Relaxed surfaces of NiGe2 (Cmce)

Miller indices refer to the conventional cell with roughly a = 10.8 Å, b = 5.7 Å, c = 5.7 Å. A slab's termination, or an adsorbate's site, needn't be the most stable one. Unless it was free, the lattice is the bulk crystal's, which may come from another functional.

A (100) slab (16 Ge and 8 Ni atoms), relaxed in r2SCAN with the first 13 atoms held:
24
Lattice="5.7302 0 0 0 5.7429 0 0 0 24.7799" pbc="T T F"
Ni 2.865 0 6.08
Ge 4.817 0.9 6.999
Ge 1.964 1.958 6.992
Ge 3.766 3.785 6.992
Ge 0.914 4.843 6.999
Ni 0 2.871 8.159
Ni 2.865 0 8.479
Ge 4.298 1.405 9.688
Ge 1.433 1.466 9.688
Ge 1.433 4.338 9.688
Ge 4.298 4.277 9.688
Ni 0 0 11.14
Ni 2.865 2.871 11.14
Ge 3.766 0.899 12.42
Ge 1.964 4.844 12.42
Ge 0.894 1.979 12.461
Ge 4.836 3.764 12.461
Ni 0 0 13.6
Ni 2.865 2.871 13.597
Ge 4.196 1.338 15.141
Ge 1.534 4.404 15.141
Ge 1.516 1.351 15.159
Ge 4.214 4.392 15.159
Ni 0 2.871 15.963

A (100) slab (16 Ge and 8 Ni atoms), relaxed in r2SCAN with the first 13 atoms held:
24
Lattice="5.7302 0 0 0 5.7429 0 0 0 24.7799" pbc="T T F"
Ni 0 2.871 6.35
Ge 4.194 1.335 7.164
Ge 1.512 1.355 7.162
Ge 1.537 4.408 7.164
Ge 4.218 4.388 7.162
Ni 0 0 8.703
Ni 2.865 2.871 8.706
Ge 3.764 0.888 9.892
Ge 0.899 1.984 9.892
Ge 4.832 3.759 9.892
Ge 1.967 4.855 9.892
Ni 0 0 11.14
Ni 2.865 2.871 11.14
Ge 4.341 1.434 12.584
Ge 1.412 1.502 12.582
Ge 4.319 4.241 12.582
Ge 1.389 4.309 12.584
Ni 2.865 0 13.74
Ni 0 2.871 14.139
Ge 4.812 0.892 15.258
Ge 1.971 1.954 15.267
Ge 3.759 3.789 15.267
Ge 0.918 4.851 15.258
Ni 2.865 0 16.165

A (100) slab with N added as an adsorbate (32 Ge, 1 N and 16 Ni atoms), relaxed in r2SCAN with the first 26 atoms held:
49
Lattice="5.7302 5.7429 0 -5.7302 5.7429 0 0 0 24.7799" pbc="T T F"
Ni 0 2.871 6.35
Ni 0 8.614 6.35
Ge -4.194 4.408 7.164
Ge -1.512 4.388 7.162
Ge 1.537 4.408 7.164
Ge 4.218 4.388 7.162
Ge -4.218 7.097 7.162
Ge -1.537 7.078 7.164
Ge 1.512 7.097 7.162
Ge 4.194 7.078 7.164
Ni 0 0 8.703
Ni -2.865 2.871 8.706
Ni 2.865 2.871 8.706
Ni 0 5.743 8.703
Ge 0.899 1.984 9.892
Ge -0.899 3.759 9.892
Ge -3.764 4.855 9.892
Ge 1.967 4.855 9.892
Ge -1.967 6.631 9.892
Ge 3.764 6.631 9.892
Ge 0.899 7.726 9.892
Ge -0.899 9.502 9.892
Ni 0 0 11.14
Ni -2.865 2.871 11.14
Ni 2.865 2.871 11.14
Ni 0 5.743 11.14
Ge -1.375 4.188 12.549
Ge 1.386 4.226 12.582
Ge 4.328 7.14 12.605
Ge -1.45 7.166 12.569
Ge 1.357 7.287 12.578
Ge 1.343 10.03 12.57
Ge 1.404 1.452 12.706
Ge -1.433 9.981 12.675
Ni -2.81 5.614 13.73
Ni 2.778 5.781 13.699
Ni -0.087 2.827 14.11
Ni -0.084 8.59 14.254
Ge -0.756 6.486 15.107
Ge 1.041 4.734 15.211
Ge -4.682 4.861 15.185
Ge 2.023 7.631 15.231
Ge -2.056 3.827 15.287
Ge -0.723 0.912 15.496
Ge -1.897 9.203 15.775
Ni 3.021 5.625 16.085
Ni -2.721 5.994 16.114
N -3.02 7.796 16.253
Ge 0.942 2.577 16.634

A (100) slab with N added as an adsorbate (32 Ge, 1 N and 16 Ni atoms), relaxed in r2SCAN with the first 26 atoms held:
49
Lattice="5.7302 5.7429 0 -5.7302 5.7429 0 0 0 24.7799" pbc="T T F"
Ni -2.865 5.743 6.08
Ni 2.865 5.743 6.08
Ge -1.964 3.785 6.992
Ge 3.766 3.785 6.992
Ge -4.817 4.843 6.999
Ge 0.914 4.843 6.999
Ge -0.914 6.643 6.999
Ge 4.817 6.643 6.999
Ge -3.766 7.701 6.992
Ge 1.964 7.701 6.992
Ni 0 2.871 8.159
Ni 0 8.614 8.159
Ni -2.865 5.743 8.479
Ni 2.865 5.743 8.479
Ge 1.433 1.466 9.688
Ge -4.298 4.338 9.688
Ge -1.433 4.277 9.688
Ge 1.433 4.338 9.688
Ge -1.433 7.148 9.688
Ge 4.298 7.148 9.688
Ge 1.433 7.209 9.688
Ge -1.433 10.02 9.688
Ni 0 0 11.14
Ni -2.865 2.871 11.14
Ni 2.865 2.871 11.14
Ni 0 5.743 11.14
Ge 0.92 1.982 12.422
Ge 1.946 4.8 12.416
Ge -3.682 4.854 12.373
Ge -1.919 6.641 12.41
Ge 0.941 7.713 12.441
Ge -0.854 9.469 12.428
Ge -0.88 3.722 12.465
Ge 3.765 6.52 12.688
Ni -2.842 2.903 13.586
Ni -5.465 5.71 13.572
Ni 0.041 5.724 13.626
Ni -2.821 8.604 13.563
N 4.304 5.934 14.487
Ge 1.411 1.478 15.124
Ge -4.264 4.342 15.127
Ge -1.62 4.447 15.2
Ge 1.411 4.4 15.179
Ge -1.67 7.082 15.181
Ge 1.364 7.203 15.186
Ge 3.884 4.284 15.317
Ge 3.83 7.409 15.584
Ni -0.175 8.662 15.96
Ni -0.108 2.959 16.06

A (100) slab (32 Ge and 16 Ni atoms), relaxed in r2SCAN with the first 26 atoms held:
48
Lattice="5.7302 5.7429 0 -5.7302 5.7429 0 0 0 24.7799" pbc="T T F"
Ni 0 2.871 6.35
Ni 0 8.614 6.35
Ge -4.194 4.408 7.164
Ge -1.512 4.388 7.162
Ge 1.537 4.408 7.164
Ge 4.218 4.388 7.162
Ge -4.218 7.097 7.162
Ge -1.537 7.078 7.164
Ge 1.512 7.097 7.162
Ge 4.194 7.078 7.164
Ni 0 0 8.703
Ni -2.865 2.871 8.706
Ni 2.865 2.871 8.706
Ni 0 5.743 8.703
Ge 0.899 1.984 9.892
Ge -0.899 3.759 9.892
Ge -3.764 4.855 9.892
Ge 1.967 4.855 9.892
Ge -1.967 6.631 9.892
Ge 3.764 6.631 9.892
Ge 0.899 7.726 9.892
Ge -0.899 9.502 9.892
Ni 0 0 11.14
Ni -2.865 2.871 11.14
Ni 2.865 2.871 11.14
Ni 0 5.743 11.14
Ge -1.387 1.436 12.581
Ge 1.406 1.506 12.583
Ge -1.409 4.238 12.584
Ge 1.386 4.306 12.583
Ge -1.386 7.178 12.584
Ge 1.407 7.248 12.586
Ge -1.406 9.977 12.585
Ge 1.383 10.046 12.582
Ni -2.868 5.741 13.727
Ni 2.867 5.74 13.728
Ni -0.004 2.869 14.14
Ni -0.001 8.612 14.147
Ge -4.817 4.856 15.245
Ge 0.914 4.852 15.249
Ge -0.919 6.626 15.246
Ge -1.975 3.787 15.255
Ge 3.748 3.785 15.251
Ge 4.814 6.632 15.252
Ge -3.762 7.698 15.258
Ge 1.975 7.696 15.252
Ni -2.87 5.742 16.155
Ni 2.864 5.741 16.155

A (100) slab with O added as an adsorbate (32 Ge, 16 Ni and 1 O atoms), relaxed in r2SCAN with the first 26 atoms held:
49
Lattice="5.7302 5.7429 0 -5.7302 5.7429 0 0 0 24.7799" pbc="T T F"
Ni -2.865 5.743 6.08
Ni 2.865 5.743 6.08
Ge -1.964 3.785 6.992
Ge 3.766 3.785 6.992
Ge -4.817 4.843 6.999
Ge 0.914 4.843 6.999
Ge -0.914 6.643 6.999
Ge 4.817 6.643 6.999
Ge -3.766 7.701 6.992
Ge 1.964 7.701 6.992
Ni 0 2.871 8.159
Ni 0 8.614 8.159
Ni -2.865 5.743 8.479
Ni 2.865 5.743 8.479
Ge 1.433 1.466 9.688
Ge -4.298 4.338 9.688
Ge -1.433 4.277 9.688
Ge 1.433 4.338 9.688
Ge -1.433 7.148 9.688
Ge 4.298 7.148 9.688
Ge 1.433 7.209 9.688
Ge -1.433 10.02 9.688
Ni 0 0 11.14
Ni -2.865 2.871 11.14
Ni 2.865 2.871 11.14
Ni 0 5.743 11.14
Ge 0.868 1.997 12.416
Ge -0.91 3.786 12.448
Ge -3.753 4.893 12.372
Ge 2.003 4.883 12.387
Ge -1.985 6.636 12.401
Ge 3.739 6.638 12.404
Ge 0.861 7.759 12.442
Ge -0.927 9.537 12.493
Ni -0.021 0.028 13.6
Ni -2.893 2.906 13.565
Ni 2.825 2.887 13.594
Ni 0.026 5.759 13.633
Ni -0.744 3.529 14.803
Ni -0.616 9.25 14.841
Ge 1.391 4.281 14.963
Ge -4.244 4.457 14.97
Ge -1.619 7.183 15.024
Ge 4.069 7.188 15.041
Ge 1.155 1.635 15.11
Ge 1.201 7.438 15.111
Ge -2.021 4.937 16.069
Ge 4.09 4.955 16.336
O 2.3 4.702 16.432

A (100) slab with O added as an adsorbate (32 Ge, 16 Ni and 1 O atoms), relaxed in r2SCAN with the first 26 atoms held:
49
Lattice="5.7302 5.7429 0 -5.7302 5.7429 0 0 0 24.7799" pbc="T T F"
Ni 0 2.871 6.35
Ni 0 8.614 6.35
Ge -4.194 4.408 7.164
Ge -1.512 4.388 7.162
Ge 1.537 4.408 7.164
Ge 4.218 4.388 7.162
Ge -4.218 7.097 7.162
Ge -1.537 7.078 7.164
Ge 1.512 7.097 7.162
Ge 4.194 7.078 7.164
Ni 0 0 8.703
Ni -2.865 2.871 8.706
Ni 2.865 2.871 8.706
Ni 0 5.743 8.703
Ge 0.899 1.984 9.892
Ge -0.899 3.759 9.892
Ge -3.764 4.855 9.892
Ge 1.967 4.855 9.892
Ge -1.967 6.631 9.892
Ge 3.764 6.631 9.892
Ge 0.899 7.726 9.892
Ge -0.899 9.502 9.892
Ni 0 0 11.14
Ni -2.865 2.871 11.14
Ni 2.865 2.871 11.14
Ni 0 5.743 11.14
Ge -1.405 1.413 12.579
Ge 1.423 1.478 12.57
Ge -1.413 4.24 12.585
Ge 1.376 4.288 12.582
Ge -1.4 7.174 12.6
Ge 1.433 7.225 12.574
Ge -1.396 9.96 12.584
Ge 1.402 10.051 12.577
Ni 2.868 5.694 13.749
Ni -2.848 5.742 13.794
Ni -0.019 2.828 14.117
Ni 0.038 8.602 14.135
Ge -1.963 3.793 15.224
Ge -4.78 4.832 15.218
Ge 4.852 6.585 15.244
Ge -3.771 7.648 15.205
Ge 2.051 7.671 15.23
Ge 1.018 4.678 15.273
Ge -1.929 9.479 15.292
Ge -0.555 6.644 15.355
Ni -2.897 5.712 16.241
Ni 2.912 5.705 16.167
O -1.486 6.756 16.838

A (100) slab (32 Ge and 16 Ni atoms), relaxed in r2SCAN with the first 26 atoms held:
48
Lattice="5.7302 5.7429 0 -5.7302 5.7429 0 0 0 24.7799" pbc="T T F"
Ni -2.865 5.743 6.08
Ni 2.865 5.743 6.08
Ge -1.964 3.785 6.992
Ge 3.766 3.785 6.992
Ge -4.817 4.843 6.999
Ge 0.914 4.843 6.999
Ge -0.914 6.643 6.999
Ge 4.817 6.643 6.999
Ge -3.766 7.701 6.992
Ge 1.964 7.701 6.992
Ni 0 2.871 8.159
Ni 0 8.614 8.159
Ni -2.865 5.743 8.479
Ni 2.865 5.743 8.479
Ge 1.433 1.466 9.688
Ge -4.298 4.338 9.688
Ge -1.433 4.277 9.688
Ge 1.433 4.338 9.688
Ge -1.433 7.148 9.688
Ge 4.298 7.148 9.688
Ge 1.433 7.209 9.688
Ge -1.433 10.02 9.688
Ni 0 0 11.14
Ni -2.865 2.871 11.14
Ni 2.865 2.871 11.14
Ni 0 5.743 11.14
Ge 0.868 2.004 12.444
Ge -3.762 4.883 12.386
Ge 1.969 4.883 12.387
Ge -2.003 6.637 12.385
Ge 3.728 6.637 12.386
Ge 0.869 7.748 12.446
Ge -0.915 3.785 12.466
Ge -0.915 9.529 12.466
Ni -2.886 2.901 13.599
Ni 2.844 2.902 13.598
Ni -0.03 5.763 13.598
Ni 5.698 5.763 13.6
Ni -0.603 3.484 14.825
Ni -0.601 9.22 14.826
Ge -4.269 4.511 15.012
Ge 1.461 4.513 15.013
Ge -1.636 7.158 15.012
Ge 4.098 7.163 15.015
Ge 1.186 1.68 15.109
Ge 1.189 7.419 15.112
Ge -1.986 4.876 16.012
Ge 3.749 4.879 16.01
